Relaxed structures from a DFT study of NH3 adsorbed on bare WC(0001), ending in W

They can include metastable forms and reference structures, such as a clean host or a free molecule. Learned potentials proposed many of the starting structures, and made any amorphous part.

A slab (C36H3NW48), relaxed in r2SCAN+rVV10 with the first 36 atoms held:
88
Lattice="10.0706 0 0 -5.0353 8.7213 0 0 0 25" pbc="T T F"
W 0 0 5
W 5.035 0 5
W 2.518 1.454 5
W 7.553 1.454 5
W 0 2.907 5
W 5.035 2.907 5
W -2.518 4.361 5
W 2.518 4.361 5
W 0 5.814 5
W 5.035 5.814 5
W -2.518 7.268 5
W 2.518 7.268 5
C 1.679 0 6.416
C 6.714 0 6.416
C -0.839 1.454 6.416
C 4.196 1.454 6.416
C 1.679 2.907 6.416
C 6.714 2.907 6.416
C -0.839 4.361 6.416
C 4.196 4.361 6.416
C -3.357 5.814 6.416
C 1.679 5.814 6.416
C -0.839 7.268 6.416
C 4.196 7.268 6.416
W 0 0 7.833
W 5.035 0 7.833
W 2.518 1.454 7.833
W 7.553 1.454 7.833
W 0 2.907 7.833
W 5.035 2.907 7.833
W -2.518 4.361 7.833
W 2.518 4.361 7.833
W 0 5.814 7.833
W 5.035 5.814 7.833
W -2.518 7.268 7.833
W 2.518 7.268 7.833
C 1.679 0.001 9.253
C 6.714 0.001 9.253
C -0.84 1.455 9.253
C 4.196 1.454 9.253
C 1.678 2.908 9.253
C 6.714 2.909 9.255
C -0.84 4.361 9.254
C 4.197 4.361 9.253
C -3.356 5.814 9.255
C 1.679 5.814 9.253
C -0.839 7.267 9.253
C 4.196 7.269 9.253
W -0.001 0.002 10.669
W 2.517 1.454 10.67
W 7.553 1.457 10.672
W -0.002 2.909 10.672
W 5.037 2.908 10.672
W -2.517 4.361 10.675
W 2.519 4.361 10.669
W -0.002 5.813 10.672
W 5.038 5.813 10.672
W -2.518 7.266 10.672
W 2.518 7.268 10.67
W 0 8.72 10.669
C 4.195 1.451 12.1
C 9.229 1.454 12.102
C 1.679 2.906 12.1
C 6.721 2.919 12.116
C -0.856 4.359 12.116
C 4.197 4.359 12.102
C 1.678 5.811 12.1
C 6.721 5.799 12.116
C -0.842 7.264 12.102
C 4.195 7.268 12.1
C -3.359 8.72 12.1
C 1.676 8.719 12.1
W -0.001 0.001 13.458
W 5.035 -0.001 13.458
W 7.546 1.44 13.456
W 2.517 1.453 13.46
W 0.015 2.904 13.455
W 5.026 2.895 13.456
W -2.518 4.361 13.54
W 2.519 4.36 13.458
W 0.014 5.815 13.455
W 5.025 5.825 13.455
W -2.524 7.281 13.455
W 2.517 7.267 13.46
N -2.517 4.362 15.834
H 7.079 3.537 16.19
H -1.566 4.362 16.19
H -2.992 5.185 16.19

A slab (C36H3NW48), relaxed in r2SCAN+rVV10 with the first 36 atoms held:
88
Lattice="10.0706 0 0 -5.0353 8.7213 0 0 0 25" pbc="T T F"
W 0 0 5
W 5.035 0 5
W 2.518 1.454 5
W 7.553 1.454 5
W 0 2.907 5
W 5.035 2.907 5
W -2.518 4.361 5
W 2.518 4.361 5
W 0 5.814 5
W 5.035 5.814 5
W -2.518 7.268 5
W 2.518 7.268 5
C 1.679 0 6.416
C 6.714 0 6.416
C -0.839 1.454 6.416
C 4.196 1.454 6.416
C 1.679 2.907 6.416
C 6.714 2.907 6.416
C -0.839 4.361 6.416
C 4.196 4.361 6.416
C -3.357 5.814 6.416
C 1.679 5.814 6.416
C -0.839 7.268 6.416
C 4.196 7.268 6.416
W 0 0 7.833
W 5.035 0 7.833
W 2.518 1.454 7.833
W 7.553 1.454 7.833
W 0 2.907 7.833
W 5.035 2.907 7.833
W -2.518 4.361 7.833
W 2.518 4.361 7.833
W 0 5.814 7.833
W 5.035 5.814 7.833
W -2.518 7.268 7.833
W 2.518 7.268 7.833
C 1.679 0 9.253
C 6.714 0.001 9.252
C -0.84 1.455 9.253
C 4.197 1.454 9.253
C 1.679 2.908 9.253
C 6.714 2.909 9.255
C -0.84 4.361 9.255
C 4.197 4.361 9.253
C -3.356 5.814 9.255
C 1.679 5.814 9.252
C -0.84 7.267 9.253
C 4.197 7.268 9.252
W -0.001 0.002 10.669
W 2.518 1.454 10.67
W 7.553 1.456 10.672
W -0.002 2.909 10.672
W 5.037 2.908 10.672
W -2.518 4.361 10.675
W 2.519 4.361 10.669
W -0.002 5.813 10.672
W 5.038 5.813 10.672
W -2.518 7.265 10.672
W 2.518 7.268 10.669
W -0.001 8.72 10.669
C 4.195 1.451 12.1
C 9.229 1.454 12.102
C 1.678 2.906 12.1
C 6.72 2.919 12.116
C -0.856 4.359 12.116
C 4.198 4.358 12.102
C 1.679 5.811 12.1
C 6.721 5.799 12.116
C -0.842 7.264 12.102
C 4.195 7.268 12.099
C -3.359 8.72 12.101
C 1.676 8.719 12.1
W -0.001 0.001 13.458
W 7.546 1.439 13.455
W 2.517 1.453 13.46
W 0.014 2.905 13.456
W 5.027 2.895 13.457
W -2.518 4.361 13.54
W 2.519 4.36 13.458
W 0.015 5.814 13.454
W 5.025 5.826 13.454
W -2.525 7.28 13.456
W 2.517 7.267 13.46
W -0.001 8.72 13.458
N -2.516 4.362 15.831
H 7.406 3.422 16.188
H -1.628 4.699 16.191
H 6.817 4.958 16.193

A slab (C36H3NW48), relaxed in rev-vdW-DF2 with the first 36 atoms held:
88
Lattice="10.1008 0 0 -5.0504 8.7475 0 0 0 25.075" pbc="T T F"
W 0 0 5.015
W 5.05 0 5.015
W 2.526 1.458 5.015
W 7.576 1.458 5.015
W 0 2.916 5.015
W 5.05 2.916 5.015
W -2.526 4.374 5.015
W 2.526 4.374 5.015
W 0 5.831 5.015
W 5.05 5.831 5.015
W -2.526 7.29 5.015
W 2.526 7.29 5.015
C 1.684 0 6.435
C 6.734 0 6.435
C -0.842 1.458 6.435
C 4.209 1.458 6.435
C 1.684 2.916 6.435
C 6.734 2.916 6.435
C -0.841 4.374 6.435
C 4.209 4.374 6.435
C -3.367 5.831 6.435
C 1.684 5.831 6.435
C -0.842 7.29 6.435
C 4.209 7.29 6.435
W 0 0 7.856
W 5.05 0 7.856
W 2.526 1.458 7.856
W 7.576 1.458 7.856
W 0 2.916 7.856
W 5.05 2.916 7.856
W -2.526 4.374 7.856
W 2.526 4.374 7.856
W 0 5.831 7.856
W 5.05 5.831 7.856
W -2.526 7.29 7.856
W 2.526 7.29 7.856
C 1.683 0 9.281
C 6.734 0.001 9.281
C -0.842 1.459 9.281
C 4.209 1.458 9.281
C 1.683 2.917 9.281
C 6.734 2.917 9.282
C -0.842 4.374 9.282
C 4.21 4.374 9.281
C -3.367 5.832 9.282
C 1.683 5.832 9.281
C -0.842 7.289 9.281
C 4.209 7.29 9.281
W -0.001 0.002 10.701
W 2.525 1.458 10.702
W 7.575 1.461 10.705
W -0.002 2.918 10.705
W 5.053 2.917 10.705
W -2.525 4.374 10.706
W 2.527 4.374 10.701
W -0.002 5.83 10.705
W 5.053 5.831 10.705
W -2.526 7.287 10.705
W 2.525 7.29 10.702
W -0.001 8.746 10.702
C 1.681 -0.001 12.137
C 4.208 1.455 12.137
C 9.257 1.46 12.14
C 1.685 2.915 12.137
C 4.211 4.372 12.14
C 1.684 5.829 12.137
C -0.844 7.285 12.14
C 4.208 7.291 12.137
C 1.681 8.745 12.137
C 6.742 2.93 12.153
C -0.86 4.372 12.153
C 6.742 5.815 12.153
W -0.002 0.002 13.498
W 7.568 1.444 13.495
W 2.525 1.457 13.5
W 0.016 2.914 13.495
W 5.042 2.902 13.495
W 2.528 4.373 13.498
W 0.016 5.833 13.495
W 5.041 5.845 13.495
W -2.532 7.304 13.495
W 2.525 7.289 13.5
W -0.001 8.746 13.498
W -2.525 4.374 13.573
N -2.525 4.374 15.861
H 8.044 3.536 16.224
H 6.617 4.39 16.224
H -2.031 5.198 16.219

A slab (C36H3NW48), relaxed in vdW-DF2 with the first 36 atoms held:
88
Lattice="10.3133 0 0 -5.1566 8.9315 0 0 0 25.6025" pbc="T T F"
W 0 0 5.12
W 5.156 0 5.12
W 2.579 1.489 5.12
W 7.735 1.489 5.12
W 0 2.977 5.12
W 5.156 2.977 5.12
W -2.579 4.466 5.12
W 2.579 4.466 5.12
W 0 5.954 5.12
W 5.156 5.954 5.12
W -2.579 7.443 5.12
W 2.579 7.443 5.12
C 1.719 0 6.571
C 6.876 0 6.571
C -0.859 1.489 6.571
C 4.297 1.489 6.571
C 1.719 2.977 6.571
C 6.876 2.977 6.571
C -0.859 4.466 6.571
C 4.297 4.466 6.571
C -3.438 5.954 6.571
C 1.72 5.954 6.571
C -0.859 7.443 6.571
C 4.297 7.443 6.571
W 0 0 8.022
W 5.156 0 8.022
W 2.579 1.489 8.022
W 7.735 1.489 8.022
W 0 2.977 8.022
W 5.156 2.977 8.022
W -2.579 4.466 8.022
W 2.579 4.466 8.022
W 0 5.954 8.022
W 5.156 5.954 8.022
W -2.579 7.443 8.022
W 2.579 7.443 8.022
C 1.719 0 9.473
C 6.875 0.001 9.473
C -0.86 1.49 9.473
C 4.298 1.489 9.473
C 1.719 2.978 9.473
C 6.876 2.979 9.476
C -0.861 4.466 9.476
C 4.298 4.466 9.473
C -3.437 5.954 9.476
C 1.719 5.955 9.473
C -0.86 7.442 9.473
C 4.298 7.443 9.473
W -0.001 0.001 10.921
W 5.156 -0.001 10.921
W 2.578 1.489 10.922
W 7.735 1.492 10.925
W -0.003 2.979 10.925
W 5.159 2.979 10.925
W -2.578 4.466 10.929
W 2.58 4.466 10.921
W -0.003 5.953 10.925
W 5.159 5.953 10.925
W -2.578 7.44 10.925
W 2.578 7.443 10.922
C 4.296 1.486 12.384
C 9.451 1.489 12.387
C 1.719 2.976 12.384
C 6.884 2.992 12.402
C -0.879 4.464 12.402
C 4.299 4.464 12.387
C 6.884 5.937 12.402
C 1.719 5.952 12.384
C -0.862 7.439 12.387
C 4.296 7.443 12.384
C -3.44 8.93 12.384
C 1.717 8.93 12.384
W -0.002 0.003 13.774
W 2.578 1.488 13.776
W 7.727 1.472 13.771
W 0.017 2.975 13.771
W 5.146 2.962 13.771
W 2.581 4.465 13.773
W 0.017 5.956 13.77
W 5.145 5.968 13.77
W 2.578 7.442 13.775
W -2.586 7.459 13.771
W -0.001 8.929 13.773
W -2.579 4.466 13.856
N 7.734 4.464 16.222
H 8.204 3.637 16.59
H 6.782 4.473 16.589
H -2.097 5.286 16.585

A slab (C36H3NW48), relaxed in RPBE with the first 36 atoms held:
88
Lattice="10.1612 0 0 -5.0806 8.7998 0 0 0 25.225" pbc="T T F"
W 0 0 5.045
W 5.08 0 5.045
W 2.541 1.467 5.045
W 7.621 1.467 5.045
W 0 2.933 5.045
W 5.08 2.933 5.045
W -2.541 4.4 5.045
W 2.541 4.4 5.045
W 0 5.866 5.045
W 5.08 5.866 5.045
W -2.541 7.333 5.045
W 2.541 7.333 5.045
C 1.694 0 6.474
C 6.774 0 6.474
C -0.847 1.467 6.474
C 4.234 1.467 6.474
C 1.694 2.933 6.474
C 6.774 2.933 6.474
C -0.847 4.4 6.474
C 4.234 4.4 6.474
C -3.387 5.866 6.474
C 1.694 5.866 6.474
C -0.847 7.333 6.474
C 4.234 7.333 6.474
W 0 0 7.904
W 5.08 0 7.904
W 2.541 1.467 7.904
W 7.621 1.467 7.904
W 0 2.933 7.904
W 5.08 2.933 7.904
W -2.541 4.4 7.904
W 2.541 4.4 7.904
W 0 5.866 7.904
W 5.08 5.866 7.904
W -2.541 7.333 7.904
W 2.541 7.333 7.904
C 1.694 0 9.335
C 6.774 0.001 9.335
C -0.847 1.468 9.335
C 4.234 1.467 9.335
C 1.694 2.934 9.335
C 6.775 2.935 9.337
C -0.848 4.401 9.337
C 4.235 4.4 9.335
C -3.386 5.866 9.337
C 1.694 5.867 9.335
C -0.847 7.333 9.335
C 4.235 7.334 9.335
W -0.001 0.002 10.763
W 2.54 1.467 10.763
W 7.621 1.47 10.767
W -0.002 2.935 10.767
W 5.083 2.935 10.767
W -2.54 4.4 10.77
W 2.542 4.4 10.763
W -0.002 5.865 10.766
W 5.083 5.865 10.767
W -2.541 7.331 10.766
W 2.54 7.333 10.763
W -0.001 8.799 10.763
C 4.233 1.464 12.207
C 9.312 1.468 12.21
C 1.694 2.933 12.207
C 6.782 2.947 12.225
C -0.865 4.398 12.226
C 4.236 4.398 12.21
C 6.782 5.85 12.226
C 1.694 5.864 12.207
C -0.849 7.329 12.21
C 4.233 7.334 12.207
C -3.39 8.799 12.207
C 1.691 8.798 12.207
W -0.002 0.002 13.573
W 2.54 1.466 13.575
W 7.614 1.452 13.57
W 0.016 2.931 13.57
W 5.071 2.92 13.57
W 2.543 4.399 13.573
W 0.016 5.868 13.57
W 5.07 5.879 13.57
W -2.547 7.348 13.57
W 2.54 7.332 13.575
W -0.001 8.798 13.573
W -2.541 4.4 13.655
N -2.54 4.401 15.988
H -2.059 5.229 16.349
H -2.062 3.574 16.354
H 6.666 4.405 16.354
